Relaxed structures: P63/mmc Zr(10-10) on P21/m HfSe3(001)

6 cells of Zr(10-10) on 5 of HfSe3(001), with [1-210] along [1-10]; the film is strained by +2.9% and −2.5% in the plane and −0.1% along its normal. The learned potential PET-MAD placed the film on the substrate, for up to three pairs of terminations. DFT then relaxed up to 6 Å on each side of the interface, with the rest of the substrate held and the rest of the film rigid, and the same atoms of each slab alone.

The interface (Hf30Se90Zr60), relaxed in r2SCAN+rVV10:
180
Lattice="3.723 5.3766 0 -11.1691 10.7531 0 0 0 53.76" pbc="T T F"
Se -2.791 5.163 7.245
Se 0.932 5.163 7.245
Se -10.237 10.54 7.245
Se -6.514 10.54 7.245
Se -2.791 10.54 7.245
Se 0.925 2.143 7.267
Se -6.521 7.519 7.267
Se -2.799 7.519 7.267
Se 0.925 7.519 7.267
Se -6.521 12.896 7.267
Hf -0.933 0.96 8.867
Hf -4.656 6.336 8.867
Hf -0.933 6.336 8.867
Hf -8.38 11.713 8.867
Hf -4.656 11.713 8.867
Se -0.93 3.65 9.857
Se -8.377 9.026 9.857
Se -4.654 9.026 9.857
Se -0.93 9.026 9.857
Se -8.377 14.403 9.857
Se -6.516 6.333 10.837
Se -2.793 6.333 10.837
Se 0.93 6.333 10.837
Se -10.239 11.709 10.837
Se -6.516 11.709 10.837
Hf -2.792 3.645 11.824
Hf 0.931 3.645 11.824
Hf -6.515 9.022 11.824
Hf -2.792 9.022 11.824
Hf -6.515 14.398 11.824
Se -0.931 2.452 13.421
Se -4.654 7.828 13.421
Se -0.931 7.828 13.421
Se -8.377 13.205 13.421
Se -4.654 13.205 13.421
Se -4.654 4.816 13.454
Se -0.931 4.816 13.454
Se 2.792 4.816 13.454
Se -8.377 10.193 13.454
Se -4.654 10.193 13.454
Se -2.792 3.378 16.696
Se 0.931 3.378 16.696
Se -6.515 6.39 16.664
Se -2.792 6.39 16.664
Se 0.931 6.39 16.664
Se -6.515 8.754 16.696
Se -2.792 8.754 16.696
Se -10.238 11.767 16.664
Se -6.515 11.767 16.664
Se -6.515 14.131 16.696
Hf -0.931 2.184 18.294
Hf -4.654 7.561 18.294
Hf -0.931 7.561 18.294
Hf -8.377 12.937 18.294
Hf -4.654 12.937 18.294
Se -4.654 4.875 19.273
Se -0.931 4.875 19.273
Se 2.792 4.875 19.273
Se -8.377 10.252 19.273
Se -4.654 10.252 19.273
Se 0.931 2.185 20.26
Se -6.515 7.561 20.26
Se -2.792 7.561 20.26
Se 0.931 7.561 20.26
Se -6.515 12.938 20.26
Hf -2.792 4.876 21.239
Hf 0.931 4.876 21.239
Hf -10.238 10.253 21.239
Hf -6.515 10.253 21.239
Hf -2.792 10.253 21.239
Se -0.931 3.683 22.837
Se -8.377 9.059 22.837
Se -4.654 9.059 22.837
Se -0.931 9.059 22.837
Se -8.377 14.436 22.837
Se -4.654 6.047 22.869
Se -0.931 6.047 22.869
Se 2.792 6.047 22.869
Se -8.377 11.423 22.869
Se -4.654 11.423 22.869
Se 0.931 2.244 26.079
Se -2.792 4.609 26.111
Se 0.931 4.609 26.111
Se -6.515 7.621 26.079
Se -2.792 7.621 26.079
Se 0.931 7.621 26.079
Se -10.238 9.985 26.111
Se -6.515 9.985 26.111
Se -2.792 9.985 26.111
Se -6.515 12.998 26.079
Hf -0.931 3.415 27.709
Hf -8.377 8.792 27.709
Hf -4.654 8.792 27.709
Hf -0.931 8.792 27.709
Hf -8.377 14.168 27.709
Se -8.306 11.504 28.484
Se 2.819 6.093 28.585
Se -4.86 6.11 28.734
Se -4.589 11.451 28.694
Se -0.903 6.09 28.805
Se 1.02 3.402 29.734
Se -6.595 14.197 29.699
Se -2.743 3.365 29.768
Se -2.875 8.749 29.751
Se -6.497 8.78 29.811
Hf -10.09 11.421 30.361
Hf -6.566 11.444 30.429
Hf -2.982 6.002 30.474
Hf 1.153 6.104 30.6
Hf -2.965 11.493 30.884
Se -5.063 12.773 31.981
Se -4.731 4.825 32.089
Se -0.578 1.477 32.156
Se -8.364 11.067 32.301
Se 0.195 4.826 32.677
Se -2.196 7.024 32.682
Se -6.042 7.578 33.407
Se -4.16 10.147 33.417
Se 0.705 8.096 33.744
Se -7.194 14.62 33.705
Zr -6.409 11.649 34.123
Zr -8.259 8.886 34.184
Zr 2.101 5.753 34.444
Zr -3.977 6.104 34.424
Zr 0.119 3.009 34.529
Zr -1.964 8.923 34.482
Zr -0.801 6.148 35.034
Zr -5.174 8.899 35.58
Zr -3.383 11.617 35.554
Zr -9.895 11.089 35.732
Zr -8.102 13.634 35.928
Zr -2.536 3.795 35.99
Zr -7.536 10.115 37.038
Zr 0.919 4.558 37.196
Zr -3.13 7.326 37.164
Zr -5.66 12.74 37.197
Zr -1.373 10.155 37.316
Zr -0.758 1.836 37.368
Zr -0.136 7.384 38.223
Zr -6.278 7.512 38.325
Zr -4.447 10.106 38.347
Zr -7.062 15.277 38.385
Zr -2.035 4.637 38.516
Zr -8.889 12.624 38.45
Zr 0.172 3.312 40.173
Zr -4.171 6.001 40.173
Zr 2.034 6.001 40.173
Zr -8.515 8.689 40.173
Zr -2.31 8.689 40.173
Zr -6.653 11.377 40.173
Zr -2.93 3.312 41.106
Zr -1.069 6.001 41.106
Zr -5.412 8.689 41.106
Zr -9.756 11.377 41.106
Zr -3.551 11.377 41.106
Zr -7.894 14.065 41.106
Zr -0.757 1.972 42.977
Zr 1.105 4.66 42.977
Zr -3.239 7.349 42.977
Zr -7.582 10.037 42.977
Zr -1.377 10.037 42.977
Zr -5.721 12.725 42.977
Zr -1.998 4.663 43.851
Zr -6.341 7.351 43.851
Zr -0.136 7.351 43.851
Zr -4.48 10.04 43.851
Zr -8.823 12.728 43.851
Zr -6.962 15.416 43.851
Zr 0.17 3.307 45.677
Zr -4.173 5.995 45.677
Zr 2.032 5.995 45.677
Zr -8.517 8.683 45.677
Zr -2.312 8.683 45.677
Zr -6.655 11.371 45.677
Zr -2.936 3.314 46.511
Zr -1.074 6.002 46.511
Zr -5.418 8.691 46.511
Zr -9.761 11.379 46.511
Zr -3.556 11.379 46.511
Zr -7.9 14.067 46.511

The strained slab of P63/mmc Zr(10-10) alone (Zr60), relaxed in r2SCAN+rVV10:
60
Lattice="3.723 5.3766 0 -11.1691 10.7531 0 0 0 25.6" pbc="T T F"
Zr 0.278 3.434 6.876
Zr -4.348 6.008 6.884
Zr 1.859 6.009 6.884
Zr -8.411 8.809 6.874
Zr -2.205 8.809 6.878
Zr -6.828 11.385 6.888
Zr -2.933 3.378 7.732
Zr -1.132 6.067 7.731
Zr -5.418 8.75 7.732
Zr -9.818 11.444 7.731
Zr -3.617 11.444 7.732
Zr -7.897 14.133 7.731
Zr -0.793 2.027 9.568
Zr 1.065 4.711 9.587
Zr -3.276 7.402 9.567
Zr -7.622 10.086 9.588
Zr -1.416 10.088 9.587
Zr -5.758 12.78 9.571
Zr -2.034 4.715 10.496
Zr -6.375 7.401 10.475
Zr -0.17 7.402 10.473
Zr -4.517 10.09 10.495
Zr -8.857 12.778 10.473
Zr -6.998 15.468 10.496
Zr 0.14 3.367 12.351
Zr -4.203 6.056 12.351
Zr 2.002 6.056 12.351
Zr -8.547 8.744 12.351
Zr -2.342 8.744 12.351
Zr -6.685 11.432 12.351
Zr -2.962 3.367 13.284
Zr -1.101 6.056 13.284
Zr -5.444 8.744 13.284
Zr -9.788 11.432 13.284
Zr -3.583 11.432 13.284
Zr -7.926 14.12 13.284
Zr -0.789 2.027 15.155
Zr 1.073 4.715 15.155
Zr -3.271 7.404 15.155
Zr -7.614 10.092 15.155
Zr -1.409 10.092 15.155
Zr -5.753 12.78 15.155
Zr -2.03 4.718 16.029
Zr -6.374 7.407 16.029
Zr -0.168 7.406 16.029
Zr -4.512 10.095 16.029
Zr -8.856 12.783 16.029
Zr -6.994 15.471 16.029
Zr 0.138 3.362 17.856
Zr -4.205 6.05 17.856
Zr 2 6.05 17.856
Zr -8.549 8.738 17.856
Zr -2.344 8.738 17.856
Zr -6.687 11.427 17.856
Zr -2.968 3.369 18.689
Zr -1.106 6.058 18.689
Zr -5.45 8.746 18.689
Zr -9.793 11.434 18.689
Zr -3.588 11.434 18.689
Zr -7.932 14.123 18.689
